Relaxed structures from a DFT study of interstitial F in a stack of monoclinic HfO2(010) between TiN(001) electrodes

They can include metastable forms and reference structures, such as a clean host or a free molecule. Learned potentials proposed many of the starting structures, and made any amorphous part.

A periodic cell (FHf56N60O112Ti60), relaxed in r2SCAN:
289
Lattice="10.59 0 0 3.6134 10.0883 0 0.1023 0.1834 29.9502" pbc="T T T"
Ti 7.377 0.647 0.043
Ti 3.294 1.374 0.02
N 10.064 4.464 -0.001
Ti 8.027 4.884 0.018
N 5.959 5.292 0.023
N 12.42 6.144 0.025
Ti 6.282 7.392 0.022
Ti 8.65 9.085 0.002
N 6.578 9.466 0.018
N 9.415 0.231 0.065
N 5.308 1.075 0.067
Ti 9.702 2.349 0.069
Ti 5.704 3.165 0.052
Ti 1.481 4.099 0.063
N 10.711 8.652 0.068
Ti 4.478 9.824 0.066
Ti 12.697 8.237 0.166
N 7.377 0.666 2.136
N 3.267 1.494 2.083
Ti 1.211 1.914 2.093
N 9.746 2.356 2.117
Ti 7.696 2.779 2.125
N 5.639 3.184 2.104
Ti 3.582 3.617 2.069
N 1.524 4.019 2.11
Ti 10.066 4.466 2.113
N 8.007 4.873 2.102
Ti 5.953 5.292 2.109
N 3.896 5.704 2.094
Ti 12.42 6.108 2.141
N 10.371 6.552 2.125
Ti 8.317 6.968 2.115
N 6.27 7.376 2.101
Ti 4.225 7.787 2.099
N 12.737 8.229 2.132
N 8.623 9.063 2.128
Ti 6.585 9.471 2.127
N 4.512 9.899 2.114
Ti 9.427 0.266 2.154
Ti 5.317 1.069 2.153
Ti 10.655 8.645 2.167
N 9.432 0.244 4.234
N 5.322 1.084 4.239
Ti 3.265 1.506 4.212
N 1.214 1.92 4.199
Ti 9.747 2.349 4.221
N 7.69 2.769 4.233
Ti 5.633 3.196 4.193
N 3.582 3.599 4.209
Ti 1.525 4.027 4.212
N 10.059 4.448 4.245
Ti 8.006 4.869 4.247
N 5.95 5.279 4.228
Ti 3.899 5.694 4.239
N 12.429 6.124 4.244
N 8.318 6.964 4.248
Ti 6.262 7.372 4.239
N 4.206 7.799 4.211
Ti 12.735 8.228 4.246
N 6.57 9.482 4.233
Ti 4.513 9.899 4.213
Ti 7.382 0.669 4.261
Ti 10.366 6.547 4.278
N 10.68 8.653 4.265
Ti 8.631 9.052 4.26
Ti 9.447 0.251 6.323
Ti 5.322 1.109 6.322
N 3.267 1.497 6.321
Ti 1.226 1.934 6.288
N 9.745 2.344 6.327
Ti 7.668 2.777 6.337
Ti 3.583 3.584 6.329
N 1.529 4.021 6.338
Ti 5.942 5.256 6.347
N 3.892 5.693 6.339
N 6.261 7.368 6.336
Ti 4.211 7.792 6.317
N 12.742 8.231 6.337
N 4.518 9.903 6.314
N 7.383 0.671 6.367
N 5.626 3.184 6.376
Ti 10.059 4.44 6.39
N 7.997 4.859 6.359
Ti 12.426 6.118 6.362
N 10.375 6.545 6.361
Ti 8.323 6.952 6.392
Ti 10.67 8.652 6.391
N 8.627 9.075 6.354
Ti 6.576 9.478 6.352
Ti 7.391 0.786 8.423
Ti 3.25 1.514 8.393
N 1.223 1.924 8.363
Ti 9.799 2.279 8.384
Ti 1.552 3.98 8.394
Ti 7.93 4.762 8.415
Ti 3.902 5.686 8.403
Ti 10.415 6.526 8.386
Ti 6.195 7.345 8.383
N 4.208 7.798 8.395
Ti 12.819 8.279 8.377
Ti 8.611 9.16 8.374
Ti 4.508 9.919 8.371
N 9.461 0.246 8.465
N 5.327 1.09 8.452
N 7.668 2.77 8.454
N 3.547 3.579 8.451
N 5.934 5.257 8.546
N 12.436 6.156 8.545
N 8.347 6.955 8.545
N 10.668 8.676 8.547
N 6.568 9.452 8.528
Ti 5.567 3.145 8.646
N 10.053 4.428 8.585
O 3.198 1.318 10.431
O 4.505 9.886 10.448
O 7.721 0.63 10.544
O 9.925 2.243 10.471
O 3.849 5.657 10.482
O 6.381 7.305 10.498
O 5.224 3.34 10.604
O 12.102 4.242 10.592
O 7.995 4.914 10.581
O 12.65 8.341 10.552
O 10.441 6.57 10.669
Hf 8.335 6.889 10.73
Hf 10.646 8.943 10.716
O 8.578 8.976 10.69
Hf 10.012 4.137 10.797
Hf 6.41 9.482 10.765
Hf 12.627 6.299 10.884
Hf 9.704 0.326 11.183
Hf 5.693 5.238 11.291
Hf 3.2 3.026 11.401
O 5.265 6.672 12.62
O 1.63 2.674 12.681
O 9.696 4.188 12.811
O 4.142 4.278 12.803
O 8.523 6.819 12.843
O 10.982 8.958 12.763
O 6.283 9.321 12.811
O 9.334 1.381 12.929
O 4.12 1.743 12.87
O 6.765 4.273 12.868
O 12.586 6.139 12.859
O 3.345 9.103 12.856
Hf 4.798 8.058 13.824
Hf 10.725 2.722 13.89
Hf 5.468 3.005 13.852
Hf 9.902 7.811 14.005
Hf 3.749 0.267 14.224
Hf 8.23 4.996 14.158
Hf 2.913 5.169 14.322
Hf 12.7 9.952 14.306
O 5.634 1.088 14.669
O 9.977 6.091 14.92
O 10.77 1.035 15.009
O 4.486 6.263 15.031
O 1.513 3.797 15.227
O 8.581 8.825 15.166
O 6.862 3.759 15.309
O 4.251 3.717 15.364
O 9.428 3.696 15.408
O 11.252 8.712 15.354
O 5.97 8.893 15.361
O 3.315 8.714 15.465
O 7.294 6.26 15.567
O 8.135 1.119 15.66
O 2.896 1.249 15.673
O 12.56 6.204 15.797
Hf 6.419 0.139 16.328
Hf 10.892 5.101 16.438
Hf 5.628 5.167 16.39
Hf 1.119 0.101 16.521
Hf 7.316 7.911 16.819
Hf 8.17 2.783 16.89
Hf 2.985 2.898 16.902
Hf 12.628 7.897 16.927
O 6.215 1.914 17.206
O 10.877 6.85 17.549
O 5.642 6.883 17.516
O 1.405 1.8 17.61
O 8.756 9.295 17.777
O 9.55 1.615 17.886
O 9.61 4.221 17.927
O 1.697 4.269 17.929
O 4.352 4.289 17.891
O 6.97 4.319 17.932
O 3.493 9.257 17.943
O 6.143 9.307 17.977
O 11.391 9.357 17.955
O 8.249 6.857 18.299
O 3.878 1.841 18.366
O 2.971 6.835 18.364
Hf 10.888 2.886 18.944
F 7.661 2.119 19.023
Hf 5.643 2.851 19.007
Hf 4.696 7.912 19.032
Hf 9.958 7.938 18.988
Hf 9.056 0.227 19.383
Hf 8.24 5.112 19.445
Hf 7.403 10.19 19.436
Hf 2.993 5.115 19.458
O 5.542 1.131 20.138
O 10.774 1.211 20.097
O 4.679 6.193 20.134
O 9.963 6.196 20.108
O 1.565 3.758 20.447
O 9.481 3.712 20.548
O 6.828 3.809 20.543
O 5.937 8.82 20.478
O 8.596 8.8 20.532
O 11.227 8.791 20.477
O 3.285 8.85 20.521
O 4.221 3.735 20.572
O 2.864 1.154 20.894
O 7.301 6.232 20.878
O 12.647 6.202 20.93
O 8.263 1.051 21.12
Hf 1.094 0.164 21.563
Hf 5.622 5.142 21.607
Hf 10.905 5.139 21.55
Hf 10.061 10.195 21.626
Hf 2.913 2.85 22.028
Hf 7.312 7.921 21.991
Hf 12.619 7.957 21.975
Hf 8.249 2.845 22.104
O 1.162 1.876 22.678
O 10.929 6.827 22.73
O 5.595 6.892 22.723
O 6.476 1.795 22.831
O 9.62 4.345 23.028
O 3.44 9.407 23.037
O 6.951 4.241 23.128
O 1.763 4.262 23.09
O 4.33 4.284 23.112
O 8.735 9.34 23.093
O 11.402 9.275 23.141
O 6.118 9.361 23.07
O 8.256 6.86 23.437
O 3.754 1.833 23.594
O 9.29 1.843 23.585
O 2.957 6.974 23.561
Hf 4.706 8.119 24.132
Hf 10.902 3.049 24.197
Hf 9.951 7.893 24.16
Hf 5.48 2.901 24.259
Hf 3.011 5.229 24.523
Hf 8.183 5.143 24.582
Hf 7.349 10.077 24.617
Hf 12.608 10.102 24.638
O 5.196 1.252 25.531
O 11.879 4.826 25.463
O 4.732 6.577 25.525
O 0.97 1.871 25.64
O 9.384 3.777 25.634
O 6.808 3.915 25.615
O 9.626 6.346 25.585
O 8.559 8.717 25.598
O 11.147 8.876 25.583
O 5.864 9.062 25.614
O 4.153 3.986 25.727
O 3.298 8.882 25.68
O 7.963 1.346 25.767
Hf 9.999 10.149 26.62
Hf 6.027 5.429 26.903
Hf 10.537 4.868 27.027
Hf 7.918 2.86 27.206
Hf 8.492 7.266 27.221
Hf 4.581 8.142 27.177
Hf 1.166 1.827 27.619
O 8.125 5.064 27.74
O 3.193 1.816 27.818
Hf 3.72 3.746 27.758
O 6.438 7.358 27.753
O 9.881 2.789 27.887
O 5.835 3.512 27.896
O 1.644 4.032 27.886
O 4.122 5.928 27.856
O 10.383 6.649 27.935
O 4.501 9.986 27.939
O 8.905 9.152 27.991
O 7.333 1.077 28.061
N 4.283 7.99 29.783
N 1.289 2.061 29.897
N 7.808 2.97 29.905
N 3.691 3.789 29.888
Ti 3.995 5.98 29.941
Ti 10.496 6.747 29.936
N 8.42 7.15 29.883

A periodic cell (FHf56N60O112Ti60), relaxed in r2SCAN:
289
Lattice="10.59 0 0 3.6134 10.0883 0 0.1023 0.1834 29.9502" pbc="T T T"
Ti 7.38 0.651 0.042
Ti 3.298 1.379 0.022
N 10.066 4.467 0.005
Ti 8.03 4.888 0.018
N 5.962 5.296 0.026
N 12.423 6.149 0.028
Ti 6.286 7.396 0.023
Ti 8.652 9.087 0.004
N 6.581 9.471 0.024
N 9.418 0.234 0.068
N 5.311 1.078 0.071
Ti 9.704 2.354 0.071
Ti 5.707 3.17 0.054
Ti 1.485 4.104 0.065
N 10.713 8.655 0.07
Ti 4.481 9.826 0.07
Ti 12.7 8.24 0.17
N 7.38 0.669 2.138
N 3.27 1.498 2.086
Ti 1.214 1.919 2.096
N 9.749 2.36 2.12
Ti 7.699 2.782 2.128
N 5.642 3.188 2.106
Ti 3.585 3.621 2.072
N 1.527 4.023 2.112
Ti 10.068 4.469 2.117
N 8.009 4.876 2.104
Ti 5.956 5.296 2.112
N 3.899 5.708 2.096
Ti 12.423 6.111 2.144
N 10.374 6.555 2.127
Ti 8.32 6.971 2.118
N 6.273 7.38 2.103
Ti 4.228 7.791 2.105
N 12.739 8.232 2.135
N 8.626 9.067 2.13
Ti 6.588 9.474 2.131
N 4.515 9.903 2.118
Ti 9.429 0.269 2.156
Ti 5.32 1.073 2.155
Ti 10.658 8.648 2.169
N 9.435 0.247 4.237
N 5.324 1.087 4.241
Ti 3.268 1.509 4.216
N 1.216 1.923 4.202
Ti 9.749 2.351 4.223
N 7.692 2.772 4.236
Ti 5.635 3.199 4.197
N 3.584 3.602 4.212
Ti 1.528 4.03 4.215
N 10.062 4.451 4.248
Ti 8.008 4.872 4.25
N 5.952 5.282 4.231
Ti 3.902 5.697 4.242
N 12.431 6.127 4.247
Ti 6.265 7.374 4.242
N 4.209 7.802 4.215
Ti 12.738 8.23 4.249
N 6.573 9.485 4.237
Ti 4.515 9.902 4.216
Ti 7.385 0.671 4.264
Ti 10.369 6.549 4.281
N 8.32 6.967 4.251
N 10.683 8.656 4.268
Ti 8.633 9.055 4.262
Ti 9.45 0.253 6.326
Ti 5.324 1.11 6.324
N 3.269 1.499 6.324
Ti 1.228 1.936 6.29
N 9.748 2.346 6.33
Ti 7.671 2.779 6.339
Ti 3.585 3.587 6.332
N 1.532 4.023 6.339
N 3.894 5.695 6.342
N 6.262 7.37 6.338
Ti 4.213 7.794 6.32
N 12.745 8.233 6.339
N 4.52 9.906 6.318
N 7.385 0.673 6.369
N 5.629 3.186 6.38
Ti 10.061 4.442 6.393
N 7.999 4.861 6.361
Ti 5.944 5.259 6.351
Ti 12.428 6.12 6.365
N 10.377 6.547 6.362
Ti 8.325 6.955 6.395
Ti 10.672 8.654 6.394
N 8.63 9.078 6.356
Ti 6.578 9.48 6.355
Ti 7.393 0.788 8.424
Ti 3.252 1.515 8.394
N 1.226 1.925 8.365
Ti 9.801 2.279 8.385
Ti 1.554 3.98 8.395
Ti 7.93 4.763 8.415
Ti 3.905 5.687 8.406
Ti 10.418 6.529 8.387
Ti 6.194 7.349 8.385
N 4.21 7.8 8.398
Ti 12.822 8.281 8.379
Ti 8.613 9.164 8.375
Ti 4.512 9.92 8.374
N 9.464 0.247 8.471
N 5.329 1.091 8.454
N 7.67 2.772 8.455
N 3.548 3.58 8.455
N 12.439 6.157 8.549
N 8.348 6.957 8.547
N 10.669 8.677 8.548
N 6.571 9.455 8.532
Ti 5.569 3.145 8.64
N 10.054 4.43 8.584
N 5.936 5.259 8.552
O 3.204 1.318 10.437
O 7.72 0.632 10.541
O 9.928 2.245 10.475
O 3.855 5.653 10.49
O 6.38 7.31 10.5
O 4.509 9.886 10.454
O 5.225 3.337 10.606
O 12.107 4.238 10.595
O 7.987 4.916 10.585
O 12.651 8.342 10.555
O 10.442 6.57 10.673
Hf 8.335 6.893 10.72
Hf 10.647 8.944 10.714
O 8.578 8.978 10.695
Hf 10.013 4.142 10.787
Hf 6.414 9.485 10.771
Hf 12.63 6.298 10.879
Hf 9.703 0.325 11.177
Hf 5.706 5.228 11.284
Hf 3.206 3.027 11.398
O 5.286 6.656 12.626
O 1.645 2.67 12.687
O 9.701 4.198 12.799
O 4.138 4.268 12.814
O 8.514 6.82 12.846
O 10.976 8.974 12.761
O 6.287 9.327 12.821
O 9.32 1.385 12.925
O 4.145 1.724 12.885
O 6.762 4.257 12.872
O 12.595 6.139 12.855
O 3.345 9.105 12.858
Hf 4.804 8.048 13.813
Hf 10.721 2.722 13.873
Hf 5.448 3.011 13.872
Hf 9.901 7.825 14.007
Hf 8.224 5.029 14.132
Hf 3.748 0.265 14.253
Hf 2.902 5.157 14.321
Hf 12.704 9.963 14.305
O 5.609 1.132 14.778
O 9.976 6.104 14.913
O 10.761 1.031 14.994
O 4.486 6.244 15.034
O 1.504 3.781 15.224
O 8.582 8.83 15.161
O 6.827 3.785 15.321
O 11.252 8.737 15.343
O 4.211 3.703 15.394
O 9.42 3.711 15.363
O 5.981 8.867 15.352
O 3.331 8.708 15.457
O 7.296 6.249 15.594
O 8.182 1.128 15.722
O 2.847 1.23 15.695
O 12.55 6.196 15.777
Hf 6.448 0.153 16.387
Hf 10.885 5.098 16.435
Hf 5.594 5.168 16.421
Hf 4.723 10.151 16.496
Hf 8.141 2.888 16.825
Hf 7.314 7.91 16.827
Hf 2.906 2.889 16.903
Hf 12.623 7.886 16.905
O 6.319 1.934 17.329
O 1.172 1.831 17.539
O 10.871 6.819 17.547
O 5.629 6.886 17.523
O 8.741 9.297 17.767
O 4.339 4.234 17.917
O 1.681 4.267 17.935
O 9.602 4.257 17.893
O 11.402 9.243 17.917
O 3.434 9.334 17.938
O 6.96 4.281 17.978
O 6.1 9.313 17.979
O 3.84 1.778 18.323
O 9.026 1.85 18.325
O 2.977 6.851 18.342
O 8.239 6.858 18.307
Hf 10.795 2.877 19.015
Hf 4.661 7.935 19.033
Hf 9.952 7.935 18.982
Hf 5.545 2.784 19.075
F 6.833 0.806 19.403
Hf 8.233 5.109 19.445
Hf 8.935 0.143 19.451
Hf 2.952 5.141 19.456
Hf 7.313 10.19 19.497
O 10.681 1.162 20.076
O 4.679 6.218 20.12
O 9.948 6.205 20.12
O 1.507 3.767 20.435
O 6.827 3.7 20.503
O 3.267 8.801 20.544
O 5.92 8.812 20.488
O 11.216 8.753 20.52
O 8.587 8.86 20.491
O 5.022 1.412 20.643
O 9.454 3.738 20.572
O 4.156 3.827 20.558
O 2.583 1.2 20.745
O 7.294 6.203 20.875
O 12.625 6.208 20.931
O 8.313 1.074 21.208
Hf 1.005 0.154 21.557
Hf 6.404 0.221 21.563
Hf 5.616 5.132 21.587
Hf 10.9 5.144 21.56
Hf 2.929 2.778 21.977
Hf 7.307 7.917 21.986
Hf 12.585 7.953 22.009
Hf 8.275 2.848 22.167
O 1.152 1.852 22.694
O 5.596 6.88 22.707
O 10.938 6.805 22.773
O 6.542 1.79 22.919
O 6.1 9.351 23.049
O 1.804 4.219 23.06
O 4.362 4.266 23.103
O 6.968 4.264 23.109
O 9.645 4.34 23.054
O 8.722 9.346 23.056
O 3.397 9.39 23.063
O 11.368 9.284 23.151
O 8.256 6.866 23.424
O 3.765 1.812 23.555
O 9.316 1.845 23.641
O 2.968 6.95 23.564
Hf 9.941 7.927 24.145
Hf 4.698 8.105 24.124
Hf 10.937 3.041 24.209
Hf 5.485 2.9 24.264
Hf 3.013 5.194 24.49
Hf 8.192 5.154 24.584
Hf 7.338 10.075 24.595
Hf 12.583 10.098 24.643
O 11.874 4.805 25.437
O 5.158 1.259 25.537
O 4.756 6.575 25.522
O 9.384 3.779 25.646
O 6.808 3.932 25.608
O 9.628 6.356 25.582
O 8.545 8.726 25.586
O 11.126 8.884 25.6
O 5.852 9.063 25.6
O 1.019 1.877 25.654
O 4.142 3.98 25.725
O 3.284 8.871 25.686
O 7.933 1.357 25.769
Hf 9.978 10.167 26.623
Hf 6.035 5.44 26.905
Hf 10.544 4.874 27.014
Hf 7.922 2.866 27.204
Hf 8.497 7.269 27.213
Hf 4.585 8.152 27.16
Hf 1.174 1.831 27.63
O 8.127 5.07 27.745
O 3.2 1.823 27.838
Hf 3.724 3.754 27.756
O 6.444 7.367 27.755
O 9.886 2.788 27.891
O 5.838 3.518 27.894
O 1.648 4.041 27.883
O 4.128 5.935 27.858
O 10.385 6.649 27.936
O 4.507 9.988 27.942
O 8.9 9.153 27.992
O 7.331 1.083 28.066
N 4.286 7.994 29.797
N 1.292 2.067 29.904
N 7.81 2.974 29.909
N 3.694 3.796 29.89
Ti 3.999 5.986 29.942
Ti 10.498 6.75 29.935
N 8.423 7.154 29.89

A periodic cell (FHf56N60O112Ti60), relaxed in r2SCAN:
289
Lattice="10.59 0 0 3.6134 10.0883 0 0.1023 0.1834 29.9502" pbc="T T T"
Ti 7.373 0.625 0.04
Ti 3.286 1.353 0.017
Ti 5.699 3.142 0.049
Ti 8.02 4.87 0.018
N 5.952 5.273 0.011
N 12.413 6.122 0.021
Ti 6.274 7.376 0.019
Ti 8.644 9.066 0.004
N 6.571 9.446 0.014
N 9.407 0.21 0.061
N 5.303 1.055 0.06
Ti 9.694 2.33 0.064
Ti 1.474 4.08 0.059
N 10.704 8.632 0.064
Ti 4.468 9.809 0.062
Ti 12.688 8.215 0.16
N 7.368 0.64 2.13
Ti 5.308 1.043 2.148
N 3.258 1.467 2.079
Ti 1.203 1.887 2.088
N 9.737 2.33 2.11
Ti 7.687 2.752 2.118
N 5.63 3.158 2.096
Ti 3.573 3.589 2.061
N 1.515 3.992 2.105
Ti 10.057 4.44 2.108
N 7.997 4.847 2.096
Ti 5.943 5.267 2.105
N 3.886 5.677 2.089
Ti 12.412 6.081 2.139
N 10.361 6.526 2.121
Ti 8.306 6.944 2.109
N 6.261 7.351 2.101
Ti 4.215 7.761 2.089
N 12.728 8.202 2.126
N 8.613 9.038 2.125
Ti 6.574 9.446 2.121
N 4.503 9.872 2.111
Ti 9.419 0.239 2.151
Ti 10.647 8.619 2.164
N 9.421 0.208 4.229
N 5.31 1.05 4.235
Ti 3.254 1.47 4.208
N 1.202 1.885 4.194
Ti 9.736 2.314 4.214
N 7.678 2.736 4.224
Ti 5.621 3.162 4.181
N 3.57 3.563 4.205
Ti 1.515 3.991 4.208
N 10.047 4.414 4.236
Ti 7.992 4.837 4.237
N 5.936 5.245 4.219
Ti 3.887 5.659 4.233
N 12.416 6.089 4.239
N 8.303 6.931 4.245
Ti 6.247 7.339 4.237
N 4.193 7.764 4.21
Ti 12.725 8.192 4.242
N 6.557 9.447 4.235
Ti 4.501 9.862 4.211
Ti 7.37 0.634 4.256
Ti 10.352 6.513 4.271
N 10.668 8.618 4.259
Ti 8.616 9.017 4.257
Ti 9.434 0.206 6.316
Ti 5.307 1.068 6.319
N 3.254 1.454 6.32
Ti 1.216 1.888 6.283
N 9.731 2.301 6.314
Ti 7.65 2.738 6.326
Ti 3.572 3.536 6.328
N 1.516 3.977 6.331
N 7.981 4.819 6.35
Ti 5.923 5.212 6.334
N 3.875 5.648 6.337
N 6.241 7.325 6.347
Ti 4.196 7.746 6.325
N 12.726 8.187 6.334
N 4.503 9.859 6.318
N 7.368 0.629 6.361
N 5.613 3.14 6.365
Ti 10.045 4.399 6.374
Ti 12.409 6.076 6.352
N 10.357 6.503 6.353
Ti 8.3 6.911 6.394
Ti 10.652 8.607 6.382
N 8.61 9.033 6.353
Ti 6.559 9.437 6.362
Ti 7.374 0.744 8.415
N 5.315 1.044 8.447
Ti 3.244 1.463 8.397
N 1.212 1.873 8.356
Ti 9.783 2.237 8.366
N 7.652 2.726 8.439
Ti 1.527 3.928 8.388
Ti 7.909 4.722 8.406
Ti 3.88 5.616 8.402
Ti 10.388 6.473 8.381
Ti 6.165 7.284 8.397
N 4.186 7.739 8.412
Ti 12.806 8.225 8.379
Ti 8.582 9.104 8.375
Ti 4.492 9.874 8.38
N 9.445 0.198 8.455
N 3.537 3.517 8.461
N 5.913 5.211 8.494
N 12.412 6.102 8.527
N 10.646 8.623 8.518
N 10.033 4.383 8.558
N 8.306 6.906 8.559
N 6.546 9.398 8.556
Ti 5.57 3.116 8.674
O 9.906 2.219 10.408
O 7.699 0.573 10.534
O 3.235 1.288 10.453
O 3.767 5.443 10.485
O 12.639 8.278 10.52
O 4.494 9.848 10.459
O 5.294 3.341 10.604
O 12.069 4.166 10.559
O 7.993 4.841 10.582
O 10.408 6.496 10.628
Hf 8.281 6.814 10.747
O 6.306 7.195 10.655
O 8.541 8.902 10.671
Hf 10.621 8.877 10.679
Hf 9.981 4.106 10.776
Hf 6.404 9.472 10.789
Hf 12.586 6.251 10.902
Hf 9.681 0.324 11.166
Hf 3.212 3.057 11.331
Hf 5.565 5.204 11.48
O 1.755 2.503 12.63
O 4.634 6.623 12.687
O 10.944 8.74 12.653
O 9.409 1.531 12.826
O 4.187 4.097 12.814
O 9.762 4.221 12.806
O 12.465 5.936 12.815
O 6.158 9.298 12.842
O 4.329 1.539 12.944
O 8.465 6.781 12.865
O 13.741 9.213 12.896
O 6.73 4.352 13.015
Hf 10.876 2.797 13.838
Hf 4.634 8.201 13.828
Hf 5.665 2.699 13.975
Hf 9.858 7.851 13.99
O 6.919 1.078 14.084
Hf 8.288 5.025 14.166
Hf 3.137 5.313 14.233
Hf 8.875 0.206 14.27
Hf 3.607 0.312 14.306
O 9.995 6.152 14.925
O 10.589 1.184 15.003
O 1.61 3.913 15.132
O 4.582 6.443 15.147
O 8.552 8.967 15.073
O 9.529 3.753 15.396
O 4.278 3.895 15.381
O 11.181 8.792 15.356
O 3.261 8.867 15.437
O 5.916 8.935 15.392
O 2.479 1.382 15.501
O 6.922 3.727 15.461
O 4.949 1.464 15.584
O 7.348 6.285 15.599
O 12.626 6.317 15.718
O 8.296 1.127 16.104
Hf 6.429 0.242 16.221
Hf 1.011 0.168 16.443
Hf 5.648 5.227 16.383
Hf 11.017 5.172 16.378
Hf 2.975 2.915 16.766
Hf 7.314 7.974 16.812
Hf 8.328 2.989 16.882
Hf 12.615 7.998 16.866
O 1.159 1.912 17.526
O 10.928 6.889 17.534
O 5.711 6.919 17.581
F 6.503 1.835 17.665
O 8.771 9.346 17.718
O 1.781 4.307 17.886
O 9.697 4.339 17.901
O 4.395 4.354 17.909
O 7.012 4.26 18.016
O 3.449 9.388 17.958
O 6.117 9.401 17.953
O 11.382 9.372 18.011
O 3.852 1.9 18.292
O 2.996 6.934 18.331
O 8.283 6.917 18.291
O 9.062 1.958 18.493
Hf 9.991 7.996 18.947
Hf 10.875 2.937 19.021
Hf 4.71 7.988 19.013
Hf 5.521 3.034 19.114
Hf 3.802 0.164 19.391
Hf 2.981 5.213 19.41
Hf 9.064 0.158 19.451
Hf 8.286 5.192 19.45
O 5.556 1.227 20.093
O 10.84 1.202 20.095
O 4.703 6.245 20.113
O 9.994 6.275 20.116
O 1.564 3.827 20.442
O 6.849 3.807 20.528
O 11.26 8.849 20.508
O 5.979 8.865 20.461
O 8.624 8.882 20.508
O 4.211 3.81 20.572
O 9.49 3.815 20.585
O 3.334 8.854 20.568
O 2.908 1.206 20.888
O 7.325 6.265 20.885
O 12.661 6.26 20.925
O 8.188 1.191 21.005
Hf 1.139 0.191 21.575
Hf 6.443 0.174 21.602
Hf 5.636 5.221 21.622
Hf 10.918 5.202 21.566
Hf 2.912 2.893 22.045
Hf 7.344 7.985 21.98
Hf 12.642 7.991 22.012
Hf 8.248 2.91 22.112
O 1.179 1.918 22.673
O 5.609 6.947 22.711
O 6.474 1.847 22.825
O 10.954 6.876 22.753
O 9.632 4.397 23.047
O 1.768 4.308 23.093
O 4.337 4.33 23.106
O 6.958 4.301 23.116
O 6.143 9.394 23.072
O 8.747 9.386 23.079
O 11.417 9.35 23.127
O 3.464 9.451 23.056
O 8.265 6.905 23.426
O 3.752 1.876 23.601
O 9.292 1.877 23.554
O 2.977 7.005 23.575
Hf 10.901 3.088 24.201
Hf 9.954 7.942 24.16
Hf 4.721 8.158 24.157
Hf 5.483 2.938 24.264
Hf 3.018 5.259 24.541
Hf 8.189 5.189 24.592
Hf 7.353 10.113 24.631
Hf 12.626 10.143 24.645
O 5.207 1.283 25.528
O 11.881 4.837 25.467
O 4.737 6.595 25.529
O 0.932 1.87 25.628
O 9.385 3.805 25.631
O 6.812 3.943 25.605
O 9.632 6.381 25.581
O 8.562 8.749 25.59
O 11.159 8.908 25.574
O 5.874 9.097 25.618
O 4.151 3.997 25.719
O 3.304 8.895 25.687
O 7.966 1.378 25.756
Hf 10.001 10.167 26.621
Hf 6.032 5.436 26.917
Hf 10.538 4.871 27.038
Hf 7.917 2.871 27.21
Hf 8.494 7.278 27.226
Hf 4.563 8.129 27.206
Hf 1.16 1.819 27.612
O 8.124 5.067 27.736
O 3.186 1.803 27.793
Hf 3.72 3.731 27.759
O 4.116 5.915 27.847
O 6.433 7.365 27.754
O 9.877 2.788 27.88
O 5.835 3.503 27.882
O 1.642 4.021 27.878
O 10.381 6.651 27.933
O 4.493 9.983 27.937
O 8.909 9.158 27.984
O 7.346 1.076 28.055
N 4.274 7.972 29.761
N 1.283 2.042 29.886
N 7.802 2.954 29.897
N 3.685 3.768 29.88
N 10.159 4.63 29.94
Ti 3.989 5.958 29.94
Ti 10.49 6.728 29.94
N 8.413 7.135 29.874
